Relaxed structures: amorphous Si47La28Al25 oxynitride with 35% N

A learned potential made each cell by melting and quenching, and DFT then relaxed it at 0 K.

A cell of the glass, with its volume free (Al10La11N21O38Si19), relaxed in r2SCAN+rVV10:
99
Lattice="10.9554 0 0 0 10.9554 0 0 0 10.9554" pbc="T T T"
O 1.796 8.393 0.139
La 4.428 1.264 0.271
N 4 4.365 0.291
O 8.418 1.044 0.411
O 8.772 6.21 0.419
O 2.158 2.338 0.547
Al 2.148 4.216 0.517
O 3.597 10.122 0.545
Si 5.601 4.025 0.82
Si 0.811 1.39 0.966
O 6.586 5.253 1.131
Si 2.242 9.516 1.189
Si 6.401 9.398 1.265
O 1.17 10.747 1.283
O 6.07 0.031 1.607
Al 8.332 5.043 1.659
O 9.129 3.451 1.771
N 1.074 4.954 1.867
O 7.957 9.144 1.873
O 10.924 7.784 1.979
O 5.766 3.012 2.099
O 5.498 8.525 2.267
La 8.081 1.523 2.466
N 0.265 1.921 2.482
Si 0.351 6.338 2.588
Al 10.691 3.708 2.678
O 2.582 9.118 2.725
O 9.811 5.607 2.913
O 7.627 4.536 3.442
Si 7.884 8.804 3.48
La 4.584 10.016 3.623
Al 5.999 3.864 3.691
O 5.199 5.456 3.928
N 7.612 7.223 4.044
La 0.671 9.203 4.025
Al 1.236 2.056 4.101
O 0.928 6.763 4.072
N 2.932 2.793 4.196
Al 8.68 5.719 4.234
O 9.255 9.468 4.199
O 6.965 10.049 4.184
N 0.104 3.566 4.618
N 5.678 2.219 4.707
Si 6.084 6.668 4.654
La 2.453 5.096 4.759
O 1.425 0.453 4.921
O 5.197 8.013 4.865
Si 4.076 2.531 5.371
Al 8.218 10.375 5.428
O 3.232 9.439 5.726
O 7.473 3.602 5.846
N 8.262 1.179 5.909
Si 6.801 2.145 6.005
N 9.256 5.439 5.954
Si 10.653 4.239 6.139
Al 2.524 0.001 6.227
O 4.275 4.019 6.209
N 6.367 5.97 6.27
O 3.721 6.496 6.409
Al 4.292 8.166 6.352
O 0.18 9.193 6.368
N 3.627 1.388 6.598
Si 7.711 4.959 6.669
O 8.04 9.382 6.792
N 1.15 4.781 6.948
Si 4.816 5.401 6.978
La 9.521 7.642 7.222
O 10.601 0.671 7.297
Si 9.257 1.615 7.292
N 10.005 3.198 7.449
N 6.107 2.08 7.553
Si 0.264 10.148 7.676
O 5.052 8.555 7.862
O 1.836 10.612 7.874
Si 4.596 1.471 8.018
N 7.792 4.62 8.329
Si 1.095 5.598 8.49
La 1.363 2.37 8.555
N 4.87 5.325 8.632
O 1.697 7.086 8.659
La 6.914 10.044 8.696
N 8.434 1.382 8.775
Si 9.428 4.346 8.774
O 3.767 2.728 8.915
Al 7.156 2.865 8.908
N 10.369 5.722 8.876
O 10.555 9.39 8.894
N 4.655 0.219 9.119
O 8.276 7.933 9.086
La 3.256 8.963 9.301
Si 4.537 4.045 9.611
O 1.679 4.505 9.695
La 6.822 6.537 9.996
O 9.151 3.41 10.102
Si 9.341 1.732 10.228
N 5.999 3.24 10.279
N 0.026 1.462 10.392
La 10.423 7.65 10.597
O 6.259 8.92 10.694

A cell of the glass, with its volume free (Al10La11N21O38Si19), relaxed in r2SCAN+rVV10:
99
Lattice="10.9081 0 0 0 10.9081 0 0 0 10.9081" pbc="T T T"
O 8.792 9.093 0.037
O 0.951 0.121 0.143
O 4.42 6.756 0.218
Si 6.002 7.026 0.157
Si 1.065 9.386 0.215
O 5.886 3.915 0.385
O 2.761 9.314 0.396
O 4.947 10.857 0.438
N 0.003 4.599 0.539
O 1.66 6.87 0.611
O 6.361 8.55 0.58
O 7.273 1.742 0.663
Si 1.097 3.32 0.719
O 9.817 6.789 0.999
O 2.617 3.812 1.197
Si 0.401 6.095 1.264
O 6.755 6.165 1.303
Si 9.457 8.317 1.332
La 9.366 0.579 1.574
Al 5.851 0.996 1.6
O 4.277 1.944 1.649
N 0.064 9.091 1.642
N 0.272 2.273 1.769
Si 6.357 4.692 1.818
Si 6.729 8.956 2.13
O 6.829 10.583 2.306
N 7.728 3.953 2.418
La 3.187 7.492 2.416
La 2.106 0.778 2.49
Al 3.747 3.386 2.521
N 8.365 8.574 2.613
N 0.778 5.912 2.943
La 10.019 4.036 2.993
N 5.02 4.644 2.976
N 5.497 8.351 3.097
O 6.089 1.797 3.294
Si 0.521 9.407 3.42
N 2.199 9.449 3.359
N 10.814 0.094 3.565
Si 7.343 2.829 3.617
N 8.709 1.848 3.849
O 2.733 2.747 3.804
Al 8.816 8.791 4.4
Al 0.667 6.809 4.54
Si 9.734 0.771 4.642
Si 5.565 4.742 4.637
Si 5.833 7.877 4.633
N 10.612 8.378 4.569
O 5.987 6.295 4.917
N 6.821 3.674 4.997
O 2.606 6.789 5.002
La 6.57 0.312 5.069
O 8.775 10.434 5.175
O 7.216 8.526 5.295
La 2.108 4.227 5.411
O 4.64 8.538 5.622
O 4.416 4.422 5.79
O 10.434 1.5 5.896
N 0.094 5.793 5.911
Si 3.362 7.579 6.294
Al 7.499 3.449 6.667
O 9.165 3.93 6.732
O 7.344 1.706 6.936
N 2.229 8.53 7.119
N 1.563 2.709 7.157
Si 10.116 5.168 7.18
La 2.929 10.693 7.241
O 5.391 10.895 7.191
Si 0.15 1.8 7.331
N 4.336 6.767 7.439
Al 4.672 4.993 7.506
La 10.769 8.228 7.467
O 6.474 4.615 7.706
O 8.984 6.197 7.929
La 6.185 8.479 7.885
O 0.639 0.336 8.02
Al 6.501 0.928 8.254
O 8.846 9.136 8.266
Si 1.664 3.755 8.54
N 0.306 4.875 8.522
O 10.188 2.318 8.628
N 3.263 4.385 8.601
Al 7.66 5.398 8.862
O 6.115 2.269 9.338
O 4.409 9.004 9.301
O 7.087 10.53 9.277
O 3.27 0.398 9.447
La 2.792 7.002 9.415
O 6.676 6.714 9.587
Si 8.607 10.014 9.598
Al 0.278 1.056 9.688
O 0.705 8.662 9.725
Al 10.135 3.961 9.775
N 8.283 4.001 9.906
O 9.53 0.368 10.014
N 1.345 2.712 10.008
La 3.892 2.605 10.267
Si 3.933 10.122 10.38
Si 7.084 2.989 10.513

A cell of the glass, with its volume free (Al10La12N20O39Si18), relaxed in r2SCAN+rVV10:
99
Lattice="10.9355 0 0 0 10.9355 0 0 0 10.9355" pbc="T T T"
O 10.793 5.511 0.053
O 2.95 10.51 0.124
Si 2.151 0.984 0.155
N 10.197 9.905 0.304
N 2.321 7.368 0.624
N 7.004 5.501 0.73
Al 7.256 7.357 0.787
O 2.771 2.237 0.905
La 5.105 9.826 1.015
O 0.857 0.676 1.181
O 5.871 1.419 1.17
N 9.052 7.464 1.164
N 8.993 1.455 1.314
Si 10.124 0.215 1.432
O 2.312 4.647 1.438
Al 10.14 6.103 1.613
La 1.164 9.112 1.732
Si 2.209 6.219 1.819
O 5.984 7.874 1.889
La 4.409 3.357 2.111
Al 7.681 4.931 2.38
O 9.424 4.742 2.476
N 0.715 6.459 2.607
O 3.46 9.341 2.762
O 6.735 3.578 2.884
O 3.444 6.522 2.891
N 10.17 10.466 3.011
La 7.436 1.508 3.346
O 7.645 9.134 3.373
La 0.842 3.834 3.492
Al 6.502 7.836 3.582
O 7.388 6.183 3.746
Si 3.447 7.943 3.702
O 5.098 1.68 3.888
Si 9.132 9.396 3.946
O 3.082 3.633 4.065
Al 0.454 7.03 4.318
O 9.973 8.048 4.29
N 4.894 8.149 4.537
N 2.003 8.007 4.618
Al 10.583 0.338 4.681
N 10.928 2.094 4.758
La 4.156 10.806 4.916
O 1.111 10.495 5.234
N 8.955 10.517 5.252
O 0.617 5.617 5.385
Si 7.618 5.79 5.399
O 6.242 10.415 5.453
La 4.707 3.496 5.627
O 6.899 4.349 5.634
O 6.735 7.135 5.861
Si 1.592 9.105 5.859
O 4.362 5.898 5.964
Si 5.106 7.349 6.016
Si 7.6 10.822 6.245
O 7.402 1.516 6.423
Si 0.08 2.297 6.422
N 8.797 5.974 6.552
O 2.994 9.446 6.593
O 10.186 3.653 6.75
Al 10.459 5.373 6.753
O 0.661 8.268 6.905
O 3.847 1.147 7.099
O 1.572 2.517 7.08
O 10.235 1.178 7.281
La 2.473 6.229 7.33
O 5.008 7.989 7.49
La 8.077 3.307 7.572
O 7.56 9.968 7.689
Si 2.924 2.197 7.931
N 3.684 3.702 8.024
La 7.456 7.362 8.169
N 0.398 5.561 8.377
La 3.694 10.03 8.62
Al 0.552 8.647 8.651
O 0.772 10.358 8.843
Al 10.554 0.75 8.948
N 6.295 4.971 8.863
O 2.262 8.01 9.017
Si 4.684 4.491 9.197
O 2.443 1.516 9.414
N 10.021 7.801 9.442
Al 7.464 10.45 9.382
O 8.765 0.686 9.536
O 8.718 5.377 9.452
N 3.601 5.729 9.644
Si 10.249 6.096 9.551
O 6.025 0.588 9.712
N 10.601 2.348 9.977
La 1.493 3.963 10.182
Si 7.336 4.726 10.22
Si 3.278 7.292 10.206
O 4.52 8.389 10.228
N 7.601 2.945 10.298
O 4.962 3.182 10.347
N 7.531 8.863 10.401
Si 6.125 2.014 10.603
Si 9.077 2.009 10.65
Si 9.261 8.594 10.847

A cell of the glass, with its volume free (Al10La11N21O38Si19), relaxed in r2SCAN+rVV10:
99
Lattice="10.8725 0 0 0 10.8725 0 0 0 10.8725" pbc="T T T"
La 6.411 5.156 0.21
La 10.135 5.461 0.361
O 1.432 1.23 0.501
O 6.441 7.488 0.554
O 3.939 5.359 0.902
O 1.053 3.806 1.085
Al 1.592 10.37 1.051
Al 8.33 1.133 1.181
O 7.965 10.3 1.293
Si 0.622 2.288 1.422
O 9.906 1.919 1.615
Al 4.68 0.809 1.72
O 4.702 2.586 1.92
N 8.118 5.675 1.881
N 4.379 8.581 1.857
Si 5.86 7.825 2.024
N 3.036 0.015 2.323
Si 3.772 5.783 2.498
N 0.571 10.234 2.597
O 5.298 6.398 2.824
O 2.406 6.54 2.765
O 7.908 1.245 2.907
N 10.062 7.517 2.857
O 1.098 1.996 2.989
Si 8.446 7.076 2.962
N 5.536 10.779 3.043
N 7.161 8.28 3.06
Si 4.189 9.722 3.108
Al 7.326 10.303 3.112
Si 1.685 0.431 3.341
O 6.454 3.881 3.345
Si 7.898 4.679 3.253
Al 9.38 2.006 3.439
Si 4.937 3.292 3.362
Si 10.662 9.002 3.446
O 9.161 3.71 3.468
O 3.807 4.467 3.453
O 9.342 9.827 4.037
N 8.072 5.983 4.371
La 0.775 6.162 4.437
O 4.436 2.409 4.624
O 0.747 8.547 4.723
O 4.02 9.15 4.655
N 1.971 0.603 4.978
O 7.346 10.537 5.037
N 9.597 1.432 5.213
La 5.908 7.348 5.197
Al 2.818 2.246 5.333
Si 8.937 10.654 5.409
Al 0.502 1.46 5.826
O 1.305 3.112 5.76
Si 8.65 5.666 5.96
La 5.503 0.446 6.09
O 6.837 2.585 6.111
O 9.48 4.259 6.145
O 4.365 5.891 6.246
Al 8.568 2.687 6.307
O 9.718 6.865 6.26
N 1.619 6.278 6.587
La 2.037 9.242 6.554
N 9.382 10.02 6.848
O 3.511 2.027 6.941
N 7.265 5.652 6.896
O 5.635 8.768 7.014
La 5.395 3.981 7.31
Si 3.109 6.15 7.291
Al 9.63 8.274 7.325
N 0.908 0.762 7.455
O 8.876 2.312 7.947
La 0.748 4.315 7.865
Si 2.434 1.256 8.041
O 3.494 7.63 8.082
Al 10.476 10.629 8.236
O 8.211 7.792 8.28
Si 5.122 8.003 8.334
O 3.161 4.942 8.399
Si 7.416 6.361 8.422
N 0.15 8.815 8.422
N 3.298 10.734 8.422
N 6.062 0.713 8.514
N 5.809 6.594 8.94
O 2.111 2.551 8.98
Si 4.728 10.782 9.291
Si 9.147 2.12 9.514
O 9.679 0.53 9.649
O 5.494 3.291 9.648
O 8.182 5.491 9.595
O 5.104 9.143 9.566
Si 6.17 1.762 9.87
O 10.154 3.343 9.916
O 0.941 6.519 9.916
Si 0.368 8.122 9.959
La 7.859 9.143 10.264
N 7.72 2.067 10.583
O 9.772 7.89 10.691
N 4.896 0.869 10.76
La 3.186 3.215 10.788
La 3.264 7.572 10.788
N 1.534 8.972 10.848

A cell of the glass, with its volume free (Al10La11N21O40Si20), relaxed in r2SCAN+rVV10:
102
Lattice="11.0628 0 0 0 11.0628 0 0 0 11.0628" pbc="T T T"
O 7.704 9.113 0.096
La 1.814 10.035 0.222
Si 10.165 4.238 0.321
La 2.26 5.436 0.469
N 9.04 5.494 0.482
La 5.419 8.061 0.549
Al 5.789 4.562 0.569
O 4.556 5.853 0.688
O 8.812 0.407 0.794
O 3.354 1.39 1.142
O 10.057 9.093 1.172
Si 8.624 9.92 1.196
N 0.16 3.813 1.569
O 0.424 6.582 1.74
N 7.023 4.299 1.911
O 3.439 8.977 1.888
O 5.677 0.276 1.954
Si 8.234 5.563 2.042
N 7.353 6.972 2.248
Si 4.537 1.322 2.303
O 0.946 10.696 2.283
Si 0.01 5.208 2.605
La 1.111 1.737 2.735
O 5.138 2.726 2.821
N 8.033 9.909 2.766
Al 7.016 0.28 3.143
Si 6.705 3.232 3.155
O 7.622 1.894 3.308
N 9.515 5.244 3.276
Al 7.202 8.392 3.283
Si 3.728 8.508 3.418
La 10.859 8.863 3.356
O 1.462 4.904 3.463
O 5.355 8.194 3.467
O 3.574 0.859 3.579
O 2.742 7.211 3.589
O 4.165 5.133 4.215
Si 2.678 5.716 4.282
O 6.931 4 4.604
O 5.951 10.943 4.584
Si 4.293 10.978 4.728
N 3.409 9.529 4.806
O 0.453 1.212 4.888
O 7.894 8.194 4.884
La 6.096 6.126 4.977
O 0.217 7.515 5.092
O 9.796 10.183 5.286
La 9.23 4.036 5.398
Si 10.399 0.597 5.948
N 2.204 5.772 5.89
Si 8.619 9.156 5.972
O 4.387 0.668 6.162
N 9.274 1.788 6.285
Si 0.9 6.779 6.332
O 8.121 5.795 6.428
Al 6.103 0.193 6.61
Al 3.312 8.957 6.615
O 7.537 10.223 6.561
O 4.826 8.038 6.776
La 2.286 1.606 6.997
O 3.781 3.387 7.088
Al 3.239 5.012 7.183
O 6.819 1.641 7.331
N 10.78 5.865 7.258
N 9.126 8.262 7.301
N 0.194 0.096 7.35
Si 9.148 6.584 7.433
N 1.708 7.965 7.379
O 4.952 5.658 7.562
Si 8.426 1.896 7.728
N 0.846 3.195 7.946
N 2.862 10.205 7.936
Al 1.068 9.627 7.976
Si 5.104 7.196 8.158
O 5.562 10.542 8.228
O 8.242 3.452 8.311
Si 0.594 4.802 8.379
La 5.588 3.288 8.49
N 2.181 5.52 8.648
Si 2.271 7.181 8.872
La 7.682 9.531 8.873
Si 10.635 0.187 8.984
N 8.961 0.781 8.951
O 8.815 6.177 8.981
Si 4.107 10.734 9.003
O 6.317 7.637 9.086
O 3.841 7.489 9.159
N 3.78 1.333 9.32
N 0.004 9.669 9.495
Al 0.87 2.817 9.746
Al 8.283 4.663 9.779
N 0.093 4.636 10.044
O 6.58 4.761 10.063
N 0.181 1.224 10.278
O 1.589 7.556 10.313
O 4.113 9.914 10.42
Al 9.395 1.448 10.655
Si 3.632 2.182 10.738
O 2.339 3.168 10.695
La 10.199 7.416 10.651
O 9.052 3.135 10.799
O 4.919 3.112 11.014

A cell of the glass, with its volume free (Al10La11N21O38Si19), relaxed in r2SCAN+rVV10:
99
Lattice="11.0197 0 0 0 11.0197 0 0 0 11.0197" pbc="T T T"
Al 0.672 1.809 0.105
O 8.6 2.945 0.087
Al 4.75 2.969 0.212
O 4.416 6.304 0.218
Si 8.905 1.327 0.292
O 5.403 9.103 0.425
O 1.733 0.59 0.72
O 3.115 3.645 0.732
Al 7.567 4.219 0.687
O 8.459 9.264 0.808
O 9.903 7.081 0.87
O 0.093 9.499 0.951
Si 1.689 10.003 1.168
O 0.357 2.771 1.523
Si 9.78 8.627 1.494
N 5.255 1.945 1.562
N 9.223 1.027 1.897
La 4.879 7.29 2.083
La 6.822 10.858 2.066
N 6.931 4.244 2.391
Si 10.216 2.196 2.595
La 2.739 1.97 2.735
N 2.315 9.85 2.686
Si 6.042 2.755 2.8
O 9.461 3.697 2.881
N 9.847 8.476 3.149
N 2.742 6.461 3.233
La 0.596 5.757 3.298
N 6.971 8.287 3.355
Si 8.205 4.58 3.479
O 8.734 6.112 3.595
N 5.025 10.551 3.618
O 6.905 1.667 3.659
N 0.177 1.589 3.857
O 4.903 3.227 3.94
Si 8.487 7.768 3.921
Si 3.424 9.965 3.996
O 1.83 3.715 4.211
La 0.208 10.127 4.292
Al 5.831 9.108 4.46
Si 3.495 6.771 4.681
N 4.11 8.422 4.666
Si 0.642 2.802 4.928
O 7.534 4.224 4.949
O 5.004 5.953 4.903
N 2.787 0.219 4.962
Al 5.695 4.356 5.107
N 10.353 3.784 5.308
La 5.294 1.014 5.458
O 8.628 8.12 5.539
N 0.128 6.407 5.596
O 9.252 10.949 5.612
O 1.384 8.805 5.719
Al 8.756 3.246 6.122
O 6.446 9.687 6.104
O 1.426 2.309 6.289
N 2.844 6.511 6.274
Al 8.227 9.642 6.261
Si 10.542 5.084 6.385
Si 1.319 7.347 6.353
O 7.389 2.166 6.455
Al 1.969 0.627 6.561
N 5.174 3.528 6.642
La 2.948 4.075 6.921
Si 9.88 0.407 7.092
La 4.982 7.643 7.078
O 9.101 4.787 7.171
O 9.653 2.001 7.343
N 0.446 10.914 7.371
O 3.395 0.963 7.521
Si 6.364 2.788 7.549
O 0.589 4.736 7.654
O 8.863 10.273 7.905
O 0.974 7.48 8.028
O 5.824 1.399 8.24
O 7.222 3.711 8.589
N 5.505 5.886 8.718
Si 4.291 1.192 8.842
Al 1.086 5.936 8.874
N 3.944 7.982 9.047
La 9.826 3.552 9.123
La 0.203 9.424 9.136
N 2.719 5.272 9.394
Si 6.647 4.993 9.492
O 9.205 7.964 9.49
N 3.888 2.653 9.588
Si 4.131 6.393 9.661
O 4.424 10.862 9.688
O 1.184 3.029 9.945
O 10.7 5.762 9.901
La 7.282 9.479 9.895
Si 2.66 3.716 10.172
O 10.247 1.169 10.314
Al 4.013 9.284 10.315
N 8.035 5.554 10.422
Si 9.383 6.622 10.393
O 7.637 0.521 10.708
O 6.044 4.087 10.778
O 2.341 9.257 10.895
